Relaxed surfaces of Y2C (R-3m)

Miller indices refer to the conventional cell with roughly a = 3.6 Å, c = 17.9 Å. A slab's termination, or an adsorbate's site, needn't be the most stable one. Unless it was free, the lattice is the bulk crystal's, which may come from another functional.

A (0001) slab (3 C and 6 Y atoms), relaxed in r2SCAN+rVV10:
9
Lattice="3.608 0 0 -1.804 3.1246 0 0 0 30.2015" pbc="T T F"
Y 0 0 7.744
C 0 2.083 8.959
Y 1.804 1.042 10.415
Y 0 2.083 13.755
C 1.804 1.042 15.101
Y 0 0 16.446
Y 1.804 1.042 19.787
C 0 0 21.242
Y 0 2.083 22.457

A (1 0 -1 10) slab (10 C and 20 Y atoms), relaxed in r2SCAN+rVV10:
30
Lattice="3.608 0 0 0 12.0719 0 0 0 30.7896" pbc="T T F"
Y 0 6.677 7.823
C 1.804 5.222 8.53
Y 0 3.665 9.005
Y 1.804 9.469 9.272
C 0 7.954 9.848
Y 1.804 6.355 10.654
Y 0 0.195 10.837
C 1.804 10.668 11.365
Y 0 9.102 12.113
Y 1.804 2.864 12.383
C 0 1.254 13.017
Y 1.804 11.772 13.675
Y 0 5.565 13.981
C 1.804 3.975 14.601
Y 0 2.399 15.24
Y 1.804 8.266 15.549
C 0 6.69 16.188
Y 1.804 5.1 16.809
Y 0 10.964 17.115
C 1.804 9.41 17.773
Y 0 7.801 18.407
Y 1.804 1.562 18.676
C 0 12.069 19.425
Y 1.804 10.47 19.953
Y 0 4.309 20.136
C 1.804 2.71 20.941
Y 0 1.195 21.517
Y 1.804 6.999 21.785
C 0 5.442 22.26
Y 1.804 3.987 22.967

A (10-17) slab (8 C and 16 Y atoms), relaxed in r2SCAN+rVV10:
24
Lattice="3.608 0 0 -1.804 9.5082 0 0 0 30.0692" pbc="T T F"
Y 0 8.536 7.784
C 1.804 6.97 8.224
Y 0 5.357 8.441
Y 0 1.59 9.681
C 0 9.43 9.986
Y 1.804 7.756 10.508
Y 1.804 3.991 11.644
C 0 2.291 12.005
Y 1.804 0.67 12.424
Y 0 6.385 13.676
C 1.804 4.715 14.018
Y 0 3.06 14.393
Y 1.804 8.769 15.676
C 0 7.114 16.052
Y 1.804 5.443 16.393
Y 1.804 1.651 17.645
C 0 0.029 18.064
Y 0 7.837 18.425
Y 0 4.073 19.561
C 1.804 2.398 20.084
Y 0 0.73 20.388
Y 1.804 6.471 21.629
C 0 4.859 21.845
Y 1.804 3.292 22.285

A (10-14) slab (6 C and 12 Y atoms), relaxed in r2SCAN+rVV10:
18
Lattice="3.608 0 0 0 7.3896 0 0 0 28.4045" pbc="T T F"
Y 0 3.92 7.717
C 1.804 5.485 7.944
Y 0 7.196 7.911
Y 1.804 5.648 10.323
C 0 7.358 10.324
Y 1.804 1.692 10.417
Y 0 0.071 12.823
C 1.804 1.76 12.901
Y 0 3.465 13.019
Y 1.804 1.82 15.385
C 0 3.525 15.503
Y 1.804 5.214 15.582
Y 0 3.593 17.987
C 1.804 5.317 18.081
Y 0 7.027 18.081
Y 1.804 5.479 20.493
C 0 7.189 20.46
Y 1.804 1.365 20.688
